Relaxed structures from a DFT study of a single Cu adatom on Ir(111) with a quarter monolayer of C

They can include metastable forms and reference structures, such as a clean host or a free molecule. Learned potentials proposed many of the starting structures, and made any amorphous part.

A clean slab (C4Ir64), relaxed in r2SCAN+rVV10 with the first 32 atoms held:
68
Lattice="10.8442 0 0 5.4221 9.3913 0 0 0 23.5" pbc="T T F"
Ir 1.355 0.783 2
Ir 4.066 0.783 2
Ir 6.778 0.783 2
Ir 9.489 0.783 2
Ir 2.711 3.13 2
Ir 5.422 3.13 2
Ir 8.133 3.13 2
Ir 10.844 3.13 2
Ir 4.067 5.478 2
Ir 6.778 5.478 2
Ir 9.489 5.478 2
Ir 12.2 5.478 2
Ir 5.422 7.826 2
Ir 8.133 7.826 2
Ir 10.844 7.826 2
Ir 13.555 7.826 2
Ir 2.711 1.565 4.214
Ir 5.422 1.565 4.214
Ir 8.133 1.565 4.214
Ir 10.844 1.565 4.214
Ir 4.066 3.913 4.214
Ir 6.778 3.913 4.214
Ir 9.489 3.913 4.214
Ir 12.2 3.913 4.214
Ir 5.422 6.261 4.214
Ir 8.133 6.261 4.214
Ir 10.844 6.261 4.214
Ir 13.555 6.261 4.214
Ir 6.778 8.609 4.214
Ir 9.489 8.609 4.214
Ir 12.2 8.609 4.214
Ir 14.911 8.609 4.214
Ir 0 0 6.372
Ir 5.422 0 6.372
Ir 4.069 2.349 6.386
Ir 6.775 2.349 6.386
Ir 9.492 2.349 6.386
Ir 12.197 2.349 6.386
Ir 2.711 4.696 6.372
Ir 5.422 4.692 6.386
Ir 8.133 4.696 6.372
Ir 10.844 4.692 6.386
Ir 6.781 7.045 6.386
Ir 9.486 7.045 6.386
Ir 12.203 7.045 6.386
Ir 14.908 7.045 6.386
Ir 8.133 9.388 6.386
Ir 13.555 9.388 6.386
Ir 5.422 3.13 8.548
Ir 10.844 3.13 8.548
Ir 8.133 7.826 8.548
Ir 13.555 7.826 8.548
Ir 1.297 0.749 8.663
Ir 4.125 0.749 8.663
Ir 6.72 0.749 8.663
Ir 9.547 0.749 8.663
Ir 2.711 3.198 8.663
Ir 8.133 3.198 8.663
Ir 4.008 5.445 8.663
Ir 6.836 5.445 8.663
Ir 9.43 5.445 8.663
Ir 12.258 5.445 8.663
Ir 5.422 7.893 8.663
Ir 10.844 7.893 8.663
C 2.711 1.565 9.699
C 8.133 1.565 9.699
C 5.422 6.261 9.699
C 10.844 6.261 9.699

A clean slab (C4Ir64), relaxed in PBEsol with the first 32 atoms held:
68
Lattice="10.834 0 0 5.417 9.3825 0 0 0 23.4779" pbc="T T F"
Ir 1.354 0.782 1.998
Ir 4.063 0.782 1.998
Ir 6.771 0.782 1.998
Ir 9.48 0.782 1.998
Ir 2.708 3.127 1.998
Ir 5.417 3.127 1.998
Ir 8.125 3.127 1.998
Ir 10.834 3.127 1.998
Ir 4.063 5.473 1.998
Ir 6.771 5.473 1.998
Ir 9.48 5.473 1.998
Ir 12.188 5.473 1.998
Ir 5.417 7.819 1.998
Ir 8.125 7.819 1.998
Ir 10.834 7.819 1.998
Ir 13.543 7.819 1.998
Ir 2.708 1.564 4.21
Ir 5.417 1.564 4.21
Ir 8.126 1.564 4.21
Ir 10.834 1.564 4.21
Ir 4.063 3.909 4.21
Ir 6.771 3.909 4.21
Ir 9.48 3.909 4.21
Ir 12.188 3.909 4.21
Ir 5.417 6.255 4.21
Ir 8.126 6.255 4.21
Ir 10.834 6.255 4.21
Ir 13.543 6.255 4.21
Ir 6.771 8.601 4.21
Ir 9.48 8.601 4.21
Ir 12.188 8.601 4.21
Ir 14.897 8.601 4.21
Ir 0 0 6.366
Ir 5.417 0 6.366
Ir 4.065 2.347 6.383
Ir 6.769 2.347 6.383
Ir 9.482 2.347 6.383
Ir 12.186 2.347 6.383
Ir 2.708 4.691 6.366
Ir 5.417 4.689 6.383
Ir 8.126 4.691 6.366
Ir 10.834 4.689 6.383
Ir 6.774 7.038 6.383
Ir 9.477 7.038 6.383
Ir 12.19 7.038 6.383
Ir 14.894 7.038 6.383
Ir 8.125 9.38 6.383
Ir 13.542 9.38 6.383
Ir 5.417 3.127 8.542
Ir 10.834 3.127 8.542
Ir 8.125 7.819 8.542
Ir 13.543 7.819 8.542
Ir 1.299 0.75 8.649
Ir 4.118 0.75 8.649
Ir 6.716 0.75 8.649
Ir 9.535 0.75 8.649
Ir 2.708 3.192 8.649
Ir 8.126 3.192 8.649
Ir 4.007 5.441 8.649
Ir 6.827 5.441 8.649
Ir 9.424 5.441 8.649
Ir 12.244 5.441 8.649
Ir 5.417 7.883 8.649
Ir 10.834 7.883 8.649
C 2.708 1.564 9.695
C 8.126 1.564 9.695
C 5.417 6.255 9.695
C 10.834 6.255 9.695

A clean slab (C4Ir64), relaxed in RPBE with the first 32 atoms held:
68
Lattice="10.9924 0 0 5.4962 9.5197 0 0 0 23.8212" pbc="T T F"
Ir 1.374 0.793 2.027
Ir 4.122 0.793 2.027
Ir 6.87 0.793 2.027
Ir 9.618 0.793 2.027
Ir 2.748 3.173 2.027
Ir 5.496 3.173 2.027
Ir 8.244 3.173 2.027
Ir 10.992 3.173 2.027
Ir 4.122 5.553 2.027
Ir 6.87 5.553 2.027
Ir 9.618 5.553 2.027
Ir 12.366 5.553 2.027
Ir 5.496 7.933 2.027
Ir 8.244 7.933 2.027
Ir 10.992 7.933 2.027
Ir 13.741 7.933 2.027
Ir 2.748 1.587 4.271
Ir 5.496 1.587 4.271
Ir 8.244 1.587 4.271
Ir 10.992 1.587 4.271
Ir 4.122 3.967 4.271
Ir 6.87 3.967 4.271
Ir 9.618 3.967 4.271
Ir 12.367 3.967 4.271
Ir 5.496 6.346 4.271
Ir 8.244 6.346 4.271
Ir 10.992 6.346 4.271
Ir 13.74 6.346 4.271
Ir 6.87 8.726 4.271
Ir 9.618 8.726 4.271
Ir 12.366 8.726 4.271
Ir 15.115 8.726 4.271
Ir 0 0 6.459
Ir 5.496 0 6.459
Ir 4.125 2.381 6.47
Ir 6.868 2.381 6.47
Ir 9.621 2.381 6.47
Ir 12.364 2.381 6.47
Ir 2.748 4.76 6.459
Ir 5.496 4.757 6.47
Ir 8.244 4.76 6.459
Ir 10.992 4.757 6.47
Ir 6.873 7.141 6.47
Ir 9.616 7.141 6.47
Ir 12.369 7.141 6.47
Ir 15.112 7.141 6.47
Ir 8.244 9.517 6.47
Ir 13.741 9.517 6.47
Ir 5.496 3.173 8.658
Ir 10.992 3.173 8.658
Ir 8.244 7.933 8.658
Ir 13.741 7.933 8.658
Ir 1.314 0.759 8.783
Ir 4.182 0.759 8.783
Ir 6.811 0.759 8.783
Ir 9.678 0.759 8.783
Ir 2.748 3.242 8.783
Ir 8.244 3.242 8.783
Ir 4.062 5.519 8.783
Ir 6.93 5.519 8.783
Ir 9.559 5.519 8.783
Ir 12.426 5.519 8.783
Ir 5.496 8.002 8.783
Ir 10.992 8.002 8.783
C 2.748 1.587 9.812
C 8.244 1.587 9.812
C 5.496 6.346 9.812
C 10.992 6.346 9.812
